Relaxed point defects in NaInMg2Te4 (I-42m)

Each is one defect in a periodic cell, named by the atoms that it adds and removes. Nearby atoms may have rearranged, and its site needn't be the most stable one. Unless it was free, the lattice is the bulk crystal's, which may come from another functional.

Te in place of one Mg atom (In6Mg11Na6Te25, charge +1, atomic moments summing to 0.6 μB), relaxed in r2SCAN+rVV10:
48
Lattice="-10.0854 3.3618 -6.2581 -3.3618 10.0854 6.2581 3.3618 10.0854 -6.2581" pbc="T T T"
Te -7.043 16.401 -9.732
Mg -6.754 10.046 -9.382
Mg -3.217 13.315 -9.289
Te -8.312 8.278 -7.879
Te -5.134 11.82 -7.926
Te -8.464 14.861 -7.754
In -6.595 6.765 -6.299
In -0.038 13.454 -6.265
Na -10.012 10.079 -6.235
Na -3.356 10.083 -6.248
Na 3.324 10.08 -6.205
In -6.586 13.385 -6.162
Te -8.035 4.909 -4.723
Te -5.111 8.34 -4.563
Te 1.583 8.284 -4.596
Te -8.324 11.899 -4.592
Te -1.583 11.855 -4.589
Te -5.064 15.096 -4.621
Te -8.291 18.623 -4.605
Mg -0.108 9.956 -3.181
Mg -6.69 16.85 -3.156
Mg -3.36 6.705 -3.117
Mg -6.733 10.12 -3.135
Mg -10.1 13.517 -3.14
Mg -3.345 13.464 -3.133
Mg -3.335 20.181 -3.083
Mg -0.111 16.985 -3.003
Te -8.55 8.542 -1.704
Te -4.936 11.689 -1.682
Te -8.429 15.228 -1.698
Te -1.748 1.792 -1.597
Te -4.97 4.975 -1.621
Te -1.787 8.434 -1.584
Te -11.673 11.77 -1.633
Te -1.797 15.25 -1.648
Te -4.951 18.418 -1.636
Na -6.756 6.799 -0.077
In -10.088 10.148 -0.004
In -3.365 10.111 -0.003
Na -6.685 13.463 -0.031
Na -0.014 13.57 0.017
In -3.405 16.797 0.019
Te -1.951 5.15 1.635
Te -4.999 8.533 1.619
Te -8.401 11.666 1.626
Te -1.756 11.722 1.607
Te -4.966 15.198 1.68
Mg -3.358 13.432 3.131

Te in place of one In atom (In5Mg12Na6Te25, charge +2, atomic moments summing to 0.6 μB), relaxed in r2SCAN+rVV10:
48
Lattice="-10.0854 3.3618 -6.2581 -3.3618 10.0854 6.2581 3.3618 10.0854 -6.2581" pbc="T T T"
Mg -6.876 10.047 -9.497
Te -5.084 11.845 -8.081
Te -8.28 15.043 -8.067
Te -8.349 8.397 -7.822
Na -3.317 9.999 -6.405
In -6.674 6.814 -6.251
Te -6.75 13.371 -6.276
In -6.763 20.196 -6.266
In -0.012 13.331 -6.243
Na -3.356 16.859 -6.173
Te 1.611 8.329 -4.794
Te -8.298 5.136 -4.718
Te -8.423 18.577 -4.698
Te -5.057 8.363 -4.586
Te -1.63 11.714 -4.63
Te -5.142 15.026 -4.534
Te -8.389 11.835 -4.444
Mg -9.872 6.761 -3.162
Mg -0.026 9.916 -3.216
Mg -0.053 16.812 -3.17
Mg -6.659 3.591 -3.131
Mg -3.342 13.284 -3.106
Mg -10.116 13.686 -3.088
Mg -6.887 16.855 -3.144
Mg -3.332 6.762 -3.049
Mg -6.591 10.066 -3.039
Te -11.564 11.636 -1.846
Te -1.888 15.237 -1.779
Te -4.942 18.307 -1.798
Te -1.757 1.768 -1.687
Te -8.438 8.539 -1.602
Te -4.917 5.005 -1.524
Te -1.686 8.458 -1.535
Te -4.98 11.73 -1.525
Te -8.427 15.224 -1.539
Na -0.035 13.507 -0.221
In -3.285 10.132 0.022
In -3.441 16.752 -0.03
Na -0.132 6.576 0.241
Na -6.802 13.377 0.238
Te -4.905 8.551 1.637
Te -1.721 11.828 1.604
Te -4.978 15.239 1.706
Te -8.659 11.618 1.828
Te -1.88 4.73 1.859
Mg -6.697 10.075 3.122
Mg -3.343 13.508 3.156
Na -3.261 10.045 6.071

Na in place of one Te atom (In6Mg12Na7Te23, charge -1), relaxed in r2SCAN+rVV10:
48
Lattice="-10.0854 3.3618 -6.2581 -3.3618 10.0854 6.2581 3.3618 10.0854 -6.2581" pbc="T T T"
Mg -6.774 10.182 -9.574
Mg -3.658 13.377 -9.205
Mg -6.818 16.441 -9.14
Te -8.368 8.369 -8.322
Te -5.238 11.652 -7.749
Te -8.566 14.905 -7.629
In -7.35 6.175 -6.65
Na -3.312 9.952 -6.159
Na -3.356 16.798 -6.19
In -6.819 13.302 -6.148
Na -10.146 16.918 -5.975
Na -9.583 3.921 -5.778
Te -5.32 8.112 -4.934
Te 1.668 8.537 -4.808
Te -8.434 11.627 -4.623
Te -1.558 11.838 -4.603
Te -5.094 14.924 -4.642
Te -8.192 18.722 -4.643
Na -7.151 6.328 -3.545
Mg -3.519 6.708 -3.331
Mg -6.685 9.896 -3.277
Mg -6.652 16.828 -3.264
Mg -10.102 13.394 -3.239
Mg -0.035 9.992 -3.126
Mg -3.339 13.379 -3.098
Te -8.486 15.243 -2.005
Te -1.849 8.337 -1.75
Te -4.91 18.455 -1.766
Te -4.998 4.889 -1.672
Te -8.547 8.427 -1.66
Te -5.006 11.553 -1.731
Te -1.613 1.79 -1.552
Te -1.728 15.199 -1.645
Te -11.711 11.856 -1.513
Na -6.852 13.469 -0.271
Na -0.019 6.495 -0.171
In -3.388 9.979 -0.078
In -3.324 16.89 -0.074
In -3.28 3.404 0.048
In -9.964 10.25 -0.008
Te -5.064 15.257 1.413
Te -1.891 11.605 1.594
Te -4.935 8.462 1.701
Te -8.48 11.875 1.745
Te -1.642 4.863 1.819
Mg -3.5 13.507 2.947
Mg -6.634 10.214 3.146
Mg -3.254 6.751 3.219

Na in place of one In atom (In5Mg12Na7Te24, charge -2), relaxed in r2SCAN+rVV10:
48
Lattice="-10.0854 3.3618 -6.2581 -3.3618 10.0854 6.2581 3.3618 10.0854 -6.2581" pbc="T T T"
Na -6.808 13.475 -12.309
Mg -6.606 10.069 -9.458
Mg -6.864 16.847 -9.48
Te -5.095 11.868 -8.137
Te -8.383 15.08 -8.122
Te -8.308 8.351 -7.973
In -6.746 6.77 -6.269
Na -3.539 10.194 -6.321
Na -9.916 10.252 -6.299
Na -6.729 13.471 -6.264
Na -9.989 16.583 -6.2
Na -3.4 16.643 -6.187
In -6.698 20.078 -6.248
Te -1.701 11.938 -4.709
Te -8.293 5.196 -4.6
Te -5.159 8.358 -4.596
Te -8.261 18.458 -4.615
Te 1.512 8.272 -4.508
Te -8.356 11.841 -4.392
Te -5.082 15.057 -4.384
Mg -6.686 3.255 -3.277
Mg -3.36 6.745 -3.182
Mg -0.085 10.219 -3.208
Mg -6.83 10.055 -3.059
Mg 0.013 16.784 -3.075
Mg -10.128 13.318 -2.996
Mg -3.314 13.538 -3.046
Mg -6.597 16.83 -3.043
Te -4.972 4.949 -1.771
Te -1.758 8.501 -1.695
Te -4.867 11.588 -1.681
Te -8.556 15.285 -1.685
Te -1.758 1.779 -1.616
Te -8.518 8.348 -1.623
Te -11.785 11.65 -1.46
Te -1.64 15.166 -1.488
Te -4.934 18.506 -1.521
Na -6.678 13.472 -0.26
In -3.4 3.427 -0.036
In -3.355 10.02 0.038
In -3.333 16.805 0.012
Te -1.765 5.113 1.495
Te -8.35 11.655 1.493
Te -4.999 15.172 1.589
Te -4.98 8.423 1.676
Te -1.796 11.592 1.747
Mg -6.707 10.088 3.136
Mg -3.376 13.457 3.123

Na in place of one In atom (In5Mg12Na7Te24, charge -1, atomic moments summing to 0.6 μB), relaxed in r2SCAN+rVV10:
48
Lattice="-10.0854 3.3618 -6.2581 -3.3618 10.0854 6.2581 3.3618 10.0854 -6.2581" pbc="T T T"
Na -6.789 13.555 -12.228
Mg -6.771 10.079 -9.595
Te -5.437 12.197 -8.36
Te -8.073 14.723 -8.304
Te -8.356 8.429 -7.987
Na -3.668 10.438 -6.52
In -6.653 6.916 -6.366
Na -9.755 16.424 -6.315
In -6.725 20.117 -6.221
Na -9.996 10.158 -6.149
Na -3.332 16.667 -6.147
Na -6.722 13.429 -5.902
Te -8.2 5.334 -4.712
Te 1.436 8.239 -4.707
Te -5.075 8.478 -4.67
Te -1.687 11.885 -4.709
Te -8.297 18.48 -4.596
Te -8.426 11.758 -4.257
Te -4.977 15.103 -4.316
Mg -6.678 3.443 -3.326
Mg -0.126 10.05 -3.282
Mg -10.083 6.765 -3.224
Mg -3.352 6.768 -3.229
Mg -6.595 16.849 -3.051
Mg -3.328 20.171 -3.084
Mg -6.797 9.994 -3.006
Mg -3.286 13.469 -2.998
Mg -0.03 16.768 -2.99
Mg -10.183 13.34 -2.944
Te -4.943 4.984 -1.739
Te -8.546 15.31 -1.718
Te -1.713 1.792 -1.626
Te -1.733 8.435 -1.644
Te -4.859 11.548 -1.638
Te -8.51 8.337 -1.525
Te -4.996 18.546 -1.518
Te -11.829 11.673 -1.405
Te -1.615 15.07 -1.43
Na -6.773 13.388 -0.286
In -3.445 16.706 -0.079
In -3.377 3.395 -0.038
In -3.313 10.005 0.071
Te -1.817 5.009 1.646
Te -8.425 11.662 1.608
Te -5.066 15.116 1.55
Te -4.947 8.436 1.726
Te -1.717 11.632 1.691
Mg -3.352 13.471 3.068

In in place of one Te atom (In7Mg12Na6Te23, charge +1), relaxed in r2SCAN+rVV10:
48
Lattice="-10.0854 3.3618 -6.2581 -3.3618 10.0854 6.2581 3.3618 10.0854 -6.2581" pbc="T T T"
Mg -6.781 10.089 -9.533
Mg -2.906 12.844 -8.86
Mg -7.17 17.134 -8.902
Te -8.356 8.305 -8.166
Te -5.183 11.749 -7.875
Te -8.39 14.947 -7.859
In -7.344 6.128 -6.593
In -6.703 13.424 -6.193
In 0.114 13.382 -6.179
Na -3.401 16.781 -6.197
Na -3.592 9.819 -6.061
Na -10.123 16.801 -6.128
Na -9.72 3.754 -5.92
Te -5.541 7.888 -4.66
Te 1.672 8.452 -4.75
Te -8.366 11.728 -4.743
Te -1.628 11.798 -4.688
Te -8.25 18.665 -4.675
Te -5.109 15.004 -4.564
In -7.522 5.91 -3.541
Mg -3.424 6.664 -3.263
Mg -6.744 10.012 -3.259
Mg -10.067 13.409 -3.294
Mg -0.042 10.019 -3.209
Mg -6.685 16.887 -3.181
Mg -3.296 13.424 -3.125
Te -8.544 15.266 -1.946
Te -1.841 8.419 -1.79
Te -4.958 11.582 -1.81
Te -4.969 18.519 -1.664
Te -1.621 1.774 -1.596
Te -4.916 4.916 -1.576
Te -8.504 8.561 -1.58
Te -11.69 11.855 -1.587
Te -1.731 15.229 -1.642
Na -6.709 13.555 -0.371
Na -0.005 6.643 -0.232
In -3.391 10.027 -0.103
In -3.338 16.895 -0.064
In -10.075 10.279 0.039
Te -5.026 15.25 1.447
Te -4.954 8.462 1.612
Te -1.868 11.611 1.581
Te -8.261 11.774 1.566
Te -1.754 5.066 1.661
Mg -3.448 13.504 2.952
Mg -6.595 10.099 3.144
Mg -3.361 6.828 3.203

In in place of one Te atom (In7Mg12Na6Te23, charge +3), relaxed in r2SCAN+rVV10:
48
Lattice="-10.0854 3.3618 -6.2581 -3.3618 10.0854 6.2581 3.3618 10.0854 -6.2581" pbc="T T T"
Mg -6.751 10.083 -9.61
Mg -7.286 17.31 -8.985
Mg -3.013 12.683 -8.783
Te -8.438 8.321 -8.175
Te -8.166 14.887 -8.152
Te -5.199 11.494 -7.709
In -6.39 7.052 -6.993
In -6.689 13.411 -6.27
In -6.743 20.215 -6.159
In 0.088 13.455 -6.126
Na -9.931 3.572 -5.991
Na -3.397 9.85 -5.79
Te 1.586 8.378 -4.709
Te -8.438 11.868 -4.744
Te -5.08 15.023 -4.706
Te -8.351 18.478 -4.738
Te -1.599 11.914 -4.59
Te -5.509 7.967 -4.534
In -7.522 5.877 -3.343
Mg -10.232 13.399 -3.267
Mg -6.617 16.836 -3.267
Mg -3.36 6.532 -3.23
Mg -0.079 10.026 -3.212
Mg -6.879 10.173 -3.242
Mg -3.38 13.487 -3.116
Mg -3.355 20.154 -3
Te -8.43 15.114 -1.903
Te -1.949 8.464 -1.84
Te -5.019 11.631 -1.813
Te -5.02 4.86 -1.656
Te -1.745 15.222 -1.672
Te -8.458 8.474 -1.628
Te -5.07 18.445 -1.584
Te -1.725 1.784 -1.544
Te -11.676 11.761 -1.525
Na -0.006 6.821 -0.282
Na 0.018 13.252 -0.194
In -3.46 10.064 -0.108
Na -6.693 13.439 -0.123
In -3.348 16.826 -0.075
Na -6.595 6.761 0.147
Te -1.814 11.644 1.486
Te -4.949 15.175 1.528
Te -1.793 5.241 1.556
Te -8.37 11.669 1.624
Te -4.961 8.59 1.714
Mg -3.463 13.309 2.948
Mg -3.413 6.863 3.211

In in place of one Te atom (In7Mg12Na6Te23, charge -1), relaxed in r2SCAN+rVV10:
48
Lattice="-10.0854 3.3618 -6.2581 -3.3618 10.0854 6.2581 3.3618 10.0854 -6.2581" pbc="T T T"
Mg -6.696 10.193 -9.437
Te -8.319 8.359 -8.176
Te -8.302 15.043 -7.88
Te -5.02 11.758 -7.817
In -7.277 6.151 -6.666
In -6.654 13.436 -6.282
In 0.113 13.427 -6.087
Na -10.024 16.848 -6.149
Na -3.633 9.771 -5.92
Na -9.679 3.782 -5.826
Te 1.663 8.475 -4.674
Te -8.312 11.765 -4.747
Te -1.602 11.776 -4.591
Te -5.032 15.05 -4.642
Te -8.232 18.738 -4.629
Te -5.612 7.802 -4.513
In -7.829 5.595 -3.968
Mg -10.035 13.419 -3.28
Mg -6.78 9.987 -3.19
Mg -6.609 16.918 -3.242
Mg -6.555 3.288 -3.061
Mg -3.472 6.638 -3.124
Mg -10.114 6.891 -3.077
Mg -0.001 10.065 -3.066
Mg -3.296 13.454 -3.124
Mg 0.002 16.98 -2.955
Te -8.449 15.281 -1.996
Te -4.962 11.618 -1.769
Te -1.821 8.415 -1.689
Te -1.751 15.257 -1.581
Te -4.977 18.505 -1.569
Te -1.576 1.779 -1.474
Te -4.844 4.855 -1.482
Te -8.559 8.641 -1.532
Te -11.656 11.923 -1.517
Na -6.781 13.531 -0.253
Na -0.008 6.553 -0.095
Na -6.695 6.767 -0.107
In -3.407 10.048 -0.042
In -3.35 16.884 0.039
In -9.987 10.331 0.098
Te -5.045 15.242 1.549
Te -1.831 11.661 1.587
Te -4.986 8.496 1.686
Te -8.222 11.765 1.717
Te -1.831 5.108 1.816
Mg -3.437 13.497 3.035
Mg -6.6 10.135 3.289

In in place of one Mg atom (In7Mg11Na6Te24, charge -1), relaxed in r2SCAN+rVV10:
48
Lattice="-10.0854 3.3618 -6.2581 -3.3618 10.0854 6.2581 3.3618 10.0854 -6.2581" pbc="T T T"
Mg -6.701 10.072 -9.428
Mg -3.436 13.432 -9.436
In -6.821 16.708 -9.361
Te -8.252 8.281 -7.96
Te -5.19 11.858 -7.919
Te -8.686 14.764 -7.595
In -6.616 6.658 -6.354
Na -10.001 10.125 -6.365
Na -3.358 10.127 -6.305
In -6.837 13.326 -6.189
Na -3.291 16.799 -6.095
Na -10.128 16.887 -6.136
Te -8.173 4.944 -4.904
Te -5.103 8.316 -4.674
Te -5.126 14.952 -4.654
Te 1.567 8.303 -4.599
Te -1.571 11.859 -4.626
Te -8.233 18.644 -4.648
Te -8.293 11.698 -4.473
Mg -6.629 16.835 -3.254
Mg -3.457 6.669 -3.157
Mg -0.114 9.983 -3.103
Mg -10.04 13.428 -3.138
Mg -3.3 13.462 -3.149
Mg -3.37 20.247 -3.061
Mg -6.574 10.067 -3.026
Te -8.368 15.237 -1.809
Te -5.112 4.978 -1.701
Te -1.89 8.413 -1.661
Te -11.618 11.673 -1.652
Te -1.748 15.247 -1.652
Te -4.944 18.399 -1.655
Te -1.82 1.862 -1.587
Te -4.861 11.751 -1.612
Te -8.252 8.576 -1.479
Na -0.08 20.11 -0.108
In -3.452 3.504 -0.011
In -9.946 10.149 -0.012
In -3.334 10.097 0.033
Na -6.759 13.458 -0.031
In -3.381 16.787 0.009
Te -1.936 5.24 1.464
Te -4.978 8.61 1.729
Te -8.45 11.738 1.724
Te -1.774 11.674 1.723
Te -4.978 15.193 1.661
Mg -3.388 6.825 3.133
Mg -3.382 13.44 3.164

Mg in place of one Na atom (In12Mg25Na11Te48, charge +1), relaxed in r2SCAN+rVV10:
96
Lattice="10.0854 10.0854 6.2581 10.0854 -10.0854 -6.2581 -6.7236 6.7236 -12.5162" pbc="T T T"
Te 5.021 -1.702 -17.216
Mg 3.35 -0.023 -15.623
Te 4.949 -4.944 -14.157
Te 4.982 1.721 -14.169
Te -1.853 1.859 -14.192
Te 1.765 -1.76 -14.126
In 10.123 3.401 -12.581
In 3.372 -3.354 -12.483
Na -0.058 0.061 -12.55
In 3.371 3.318 -12.524
In -3.41 3.408 -12.458
Na 6.776 0.041 -12.435
Te 11.78 5.065 -10.957
Te 1.761 1.746 -10.874
Te 4.957 4.941 -10.884
Te -1.768 4.99 -10.862
Te 1.782 8.503 -10.859
Te 8.485 -4.988 -10.848
Te 4.98 -1.767 -10.845
Te 8.59 1.853 -10.838
Te 8.489 8.483 -10.839
Mg 6.757 -3.353 -9.378
Mg 3.368 0.001 -9.387
Mg 10.118 0.005 -9.376
Mg 0.004 3.352 -9.403
Mg 6.735 3.388 -9.39
Mg 13.467 3.379 -9.381
Mg -3.378 6.717 -9.374
Mg 3.366 6.709 -9.401
Mg 10.106 6.749 -9.365
Mg -0.017 10.048 -9.385
Mg 6.695 10.095 -9.38
Te 5.239 -5.218 -7.937
Te 1.617 -1.604 -7.908
Te 8.317 -1.561 -7.908
Te 5.135 1.613 -7.93
Te 11.873 1.623 -7.908
Te 1.578 5.13 -7.93
Te 8.363 5.12 -7.909
Te -1.633 8.317 -7.886
Te 5.141 8.29 -7.919
Te 1.602 11.853 -7.948
Na 3.434 -3.411 -6.333
Na 10.084 -3.34 -6.277
In 6.702 0.021 -6.252
In 13.479 0.022 -6.267
Na -3.354 3.357 -6.266
Na 3.362 3.375 -6.274
In -0.027 6.692 -6.262
In 6.757 6.717 -6.265
Na 3.347 10.055 -6.281
In 6.776 -6.76 -6.189
Na 10.108 3.351 -6.214
Te 8.344 -5.118 -4.574
Te 5.104 -1.595 -4.616
Te 11.856 -1.561 -4.624
Te 1.582 1.586 -4.637
Te 8.304 1.595 -4.591
Te 15.069 1.601 -4.595
Te 5.139 5.134 -4.621
Te 11.875 5.133 -4.573
Te 1.572 8.297 -4.617
Te 8.339 8.326 -4.624
Te 5.097 11.842 -4.608
Mg 13.408 -3.362 -3.155
Mg 3.345 0.018 -3.155
Mg 16.824 -0.024 -3.151
Mg 3.369 6.729 -3.151
Mg 6.72 -3.327 -3.121
Mg 10.092 0.015 -3.124
Mg 0.022 3.341 -3.142
Mg 13.453 3.342 -3.113
Mg 6.728 3.381 -3.132
Mg 10.089 6.735 -3.125
Mg 6.727 10.067 -3.141
Te 8.524 -1.783 -1.656
Te 15.203 -1.764 -1.687
Te 4.96 1.744 -1.671
Te 1.75 4.959 -1.67
Te 4.958 8.486 -1.657
Te 8.484 11.678 -1.68
Te 18.504 1.657 -1.567
Te 11.666 1.789 -1.632
Te 8.477 4.984 -1.646
In 3.32 3.317 -0.066
Na 6.757 0.006 -0.013
Na 13.44 0.004 -0.016
In 10.078 3.407 0.011
Na 6.658 6.671 0.036
In 10.084 10.08 -0.043
Te 11.697 5.003 1.645
Te 8.483 8.492 1.606
Te 4.864 4.864 1.674
Mg 10.066 6.749 3.099
Te 11.743 8.426 4.685
Mg 10.082 10.083 6.254

In in place of one Mg atom (In13Mg23Na12Te48, charge +1), relaxed in r2SCAN+rVV10:
96
Lattice="10.0854 10.0854 6.2581 10.0854 -10.0854 -6.2581 -6.7236 6.7236 -12.5162" pbc="T T T"
Te 5.131 -1.596 -17.157
In 3.368 -0.002 -15.628
Te 4.957 -4.949 -14.165
Te 1.761 -1.758 -14.105
Te 4.965 1.761 -14.103
In 3.424 -3.386 -12.459
Na -0.04 0.041 -12.459
Na 6.765 -0.039 -12.461
In 3.305 3.391 -12.455
In 10.091 3.354 -12.524
Na -0.001 6.728 -12.51
Te 8.5 -4.95 -10.861
Te 8.495 1.785 -10.861
Te -1.774 4.964 -10.863
Te 4.963 4.95 -10.859
Te 11.691 4.958 -10.865
Te 1.772 8.491 -10.868
Te 8.496 8.489 -10.856
Te 4.965 -1.759 -10.829
Te 1.762 1.761 -10.829
Mg 6.742 -3.37 -9.37
Mg 10.089 0.008 -9.384
Mg -0.01 3.375 -9.359
Mg 6.735 3.366 -9.369
Mg 13.448 3.355 -9.384
Mg 3.359 6.729 -9.38
Mg 10.08 6.705 -9.421
Mg 0.019 10.085 -9.386
Mg 6.713 10.088 -9.387
Mg 3.364 0.001 -9.347
Mg -3.332 6.712 -9.339
Te 5.144 -5.129 -7.889
Te 1.606 -1.604 -7.893
Te 8.312 -1.582 -7.907
Te -1.59 1.588 -7.902
Te 5.14 1.599 -7.901
Te 11.853 1.6 -7.904
Te 1.606 5.128 -7.898
Te 8.335 5.145 -7.903
Te -1.583 8.327 -7.905
Te 5.138 8.315 -7.913
Te 8.318 11.846 -7.909
Te 1.602 11.857 -7.911
Na 10.107 -3.329 -6.301
In 0.008 -0.006 -6.254
In 13.452 0.009 -6.262
Na 10.094 3.366 -6.254
In 6.725 6.727 -6.255
Na 3.377 10.09 -6.265
Na 3.371 -3.365 -6.237
In 6.731 0.013 -6.249
Na -3.349 3.357 -6.247
Na 3.377 3.357 -6.248
In 0.022 6.725 -6.244
In 6.717 13.449 -6.249
Te 8.326 -5.134 -4.644
Te 5.156 -1.602 -4.603
Te 11.84 -1.59 -4.607
Te 1.606 1.585 -4.607
Te 8.319 1.6 -4.6
Te 15.042 1.593 -4.601
Te 5.139 5.13 -4.608
Te 11.861 5.141 -4.603
Te 1.602 8.33 -4.601
Te 8.323 8.305 -4.599
Te 5.136 11.856 -4.599
Mg 13.45 -3.346 -3.169
Mg 0.01 3.355 -3.15
Mg 6.709 -3.354 -3.086
Mg 3.371 -0.007 -3.136
Mg 10.086 0.014 -3.126
Mg 16.802 -0.023 -3.144
Mg 6.726 3.367 -3.125
Mg 13.453 3.359 -3.12
Mg 3.381 6.737 -3.141
Mg 10.092 6.728 -3.115
Mg 6.73 10.084 -3.125
Te 1.782 -1.766 -1.654
Te 8.497 -1.773 -1.651
Te 15.202 -1.785 -1.65
Te 18.417 1.749 -1.673
Te 1.762 4.967 -1.673
Te 8.5 4.953 -1.656
Te 4.95 1.764 -1.643
Te 11.682 1.771 -1.647
Te 4.959 8.499 -1.645
Na 13.443 -0.007 -0.008
In 16.792 3.294 -0.042
In 3.389 3.421 -0.045
In 10.086 3.364 0
Na 6.736 6.728 -0.014
Te 11.681 4.95 1.648
Te 4.955 4.953 1.657
Te 8.501 8.484 1.652
Mg 10.096 6.72 3.126
Na 10.068 10.056 6.221

Mg in place of one In atom (In11Mg25Na12Te48, charge -1), loosely relaxed in r2SCAN+rVV10:
96
Lattice="10.0854 10.0854 6.2581 10.0854 -10.0854 -6.2581 -6.7236 6.7236 -12.5162" pbc="T T T"
Te 5.123 -1.598 -17.109
Mg 3.301 -0.03 -15.624
Te 4.951 1.747 -14.172
Mg 3.361 -3.363 -12.52
Na 6.7 -0.037 -12.477
In 3.364 3.33 -12.512
In 10.092 3.379 -12.499
Na 6.723 6.704 -12.52
Na 13.428 6.717 -12.505
Te 8.472 -4.953 -10.855
Te 4.934 -1.791 -10.875
Te 8.494 1.771 -10.876
Te -1.749 4.945 -10.878
Te 4.95 4.943 -10.866
Te 8.468 8.492 -10.892
Te 1.777 1.751 -10.847
Te 11.665 4.944 -10.847
Te 1.76 8.488 -10.848
Mg 6.693 -3.304 -9.407
Mg 3.422 -0.034 -9.404
Mg 10.088 0.012 -9.382
Mg -0.001 3.339 -9.387
Mg 6.736 3.364 -9.383
Mg 13.503 3.387 -9.372
Mg -3.391 6.663 -9.374
Mg 3.359 6.711 -9.381
Mg 10.111 6.788 -9.374
Mg -0.018 10.078 -9.37
Mg 6.722 10.082 -9.392
Te 1.584 -1.586 -7.922
Te 8.341 -1.591 -7.894
Te 5.135 1.614 -7.894
Te 11.867 1.598 -7.924
Te 1.583 5.123 -7.904
Te 8.326 5.144 -7.929
Te 15.017 5.152 -7.911
Te -1.608 8.302 -7.92
Te 5.132 8.307 -7.907
Te 11.869 8.298 -7.899
Te 8.32 11.84 -7.9
Te 1.581 11.854 -7.904
Na 3.362 -3.362 -6.28
Na 10.092 -3.369 -6.262
In 6.734 0.007 -6.265
In 13.443 0.013 -6.256
Na 3.356 3.355 -6.253
Na 10.122 3.4 -6.25
Na 16.755 3.393 -6.287
In -0.029 6.715 -6.257
In 6.745 6.717 -6.253
Na 10.114 10.038 -6.272
Na 3.35 10.072 -6.263
In 6.729 13.431 -6.249
Te 8.314 -5.118 -4.629
Te 5.131 -1.587 -4.605
Te 11.855 -1.596 -4.603
Te 1.58 1.586 -4.607
Te 8.323 1.599 -4.611
Te 15.023 1.596 -4.59
Te 5.126 5.129 -4.604
Te 11.874 5.147 -4.618
Te 1.58 8.305 -4.606
Te 8.325 8.295 -4.581
Te 5.126 11.823 -4.622
Mg 6.72 -3.373 -3.133
Mg 13.434 -3.375 -3.117
Mg 3.349 -0.003 -3.128
Mg 10.082 -0.002 -3.125
Mg 16.794 0.004 -3.132
Mg -0.021 3.361 -3.138
Mg 6.72 3.355 -3.122
Mg 13.385 3.388 -3.148
Mg 3.354 6.719 -3.124
Mg 10.12 6.657 -3.142
Mg 6.731 10.074 -3.129
Te 15.214 -1.779 -1.657
Te 18.389 1.769 -1.65
Te 1.764 4.94 -1.658
Te 15.215 4.952 -1.676
Te 8.495 -1.784 -1.65
Te 11.676 1.745 -1.627
Te 4.941 1.765 -1.647
Te 8.469 4.951 -1.626
Te 4.949 8.489 -1.647
Te 8.479 11.676 -1.633
Na 6.726 -0.005 -0.006
In 3.333 3.341 0.019
In 10.076 3.35 0.002
In 16.785 3.382 -0.012
Na 6.704 6.713 0.014
In 10.087 10.069 -0.016
Te 4.938 4.941 1.658
Te 11.668 4.957 1.653
Te 8.481 8.492 1.651
Mg 10.069 6.723 3.132
Te 11.848 8.305 4.615

Na in place of one Mg atom (In12Mg23Na13Te48, charge -1), relaxed in r2SCAN+rVV10:
96
Lattice="10.0854 10.0854 6.2581 10.0854 -10.0854 -6.2581 -6.7236 6.7236 -12.5162" pbc="T T T"
Te 5.203 -1.717 -17.205
Na 3.348 -0.009 -15.63
Te -1.766 1.783 -14.167
Te 5.089 1.85 -14.092
Na 0.002 0.018 -12.485
Na 6.731 -0.017 -12.49
In -3.361 3.361 -12.524
In 3.443 3.387 -12.529
In 10.092 3.366 -12.505
Na 0.004 6.709 -12.513
Te 8.48 -4.952 -10.863
Te 4.911 -1.799 -10.89
Te 1.8 1.806 -10.879
Te -1.751 4.921 -10.866
Te 11.672 4.947 -10.851
Te 1.759 8.493 -10.857
Te 8.497 8.508 -10.866
Te 8.508 1.766 -10.849
Te 4.964 5.013 -10.827
Mg 6.695 -3.352 -9.401
Mg 3.352 -0.002 -9.422
Mg 10.095 -0.006 -9.386
Mg 0.019 3.351 -9.4
Mg 6.701 3.351 -9.4
Mg 13.447 3.367 -9.377
Mg -3.361 6.694 -9.418
Mg 3.361 6.745 -9.367
Mg 10.035 6.687 -9.359
Mg -0.024 10.082 -9.389
Mg 6.74 10.091 -9.385
Te 8.294 -8.269 -7.891
Te 8.313 -1.589 -7.929
Te -1.599 1.604 -7.917
Te 5.115 1.584 -7.922
Te 11.866 1.578 -7.907
Te 1.592 5.135 -7.912
Te 8.273 5.085 -7.89
Te 15.028 5.131 -7.9
Te -1.599 8.301 -7.914
Te 5.134 8.336 -7.897
Te 1.583 11.843 -7.909
Te 11.705 8.219 -7.833
Na 10.107 -3.351 -6.276
In 6.715 -0.006 -6.269
Na 10.083 3.337 -6.269
Na 3.354 3.358 -6.266
Na 16.798 3.371 -6.272
In -0.016 6.721 -6.265
In 6.718 6.724 -6.252
In 13.353 6.695 -6.269
Na 3.352 10.081 -6.254
In 6.704 -6.634 -6.24
In 13.448 -0.011 -6.241
Te 8.235 -4.989 -4.673
Te 5.079 -1.56 -4.622
Te 11.88 -1.599 -4.593
Te 1.567 1.607 -4.605
Te 8.329 1.572 -4.621
Te 15.044 1.594 -4.607
Te 5.12 5.129 -4.601
Te 11.818 5.076 -4.565
Te 1.592 8.302 -4.609
Te 8.291 8.325 -4.59
Te 5.119 11.856 -4.611
Mg 6.697 -3.315 -3.157
Mg 6.744 3.357 -3.154
Mg 13.499 -3.344 -3.086
Mg 3.338 0.017 -3.122
Mg 10.092 -0.021 -3.13
Mg 16.831 0.037 -3.115
Mg 13.429 3.339 -3.125
Mg -0.012 3.378 -3.108
Mg 3.354 6.715 -3.114
Mg 10.069 6.72 -3.133
Mg 6.707 10.095 -3.123
Te 5.003 1.76 -1.695
Te 15.164 4.965 -1.695
Te 11.661 8.503 -1.665
Te 8.504 -1.767 -1.644
Te 15.26 -1.728 -1.64
Te 11.669 1.75 -1.639
Te 1.796 4.932 -1.643
Te 8.482 4.954 -1.643
Te 4.956 8.49 -1.648
Na 13.465 0.016 0.008
Na 20.146 -0.005 -0.024
In 3.378 3.289 0.006
In 10.08 3.352 0.002
Na 6.707 6.712 0.013
Na 13.424 6.728 -0.013
In 10.072 10.092 -0.004
Te 4.951 4.942 1.644
Te 8.478 8.499 1.649
Te 11.671 4.949 1.653
Mg 10.066 6.715 3.122
Te 11.836 8.299 4.588
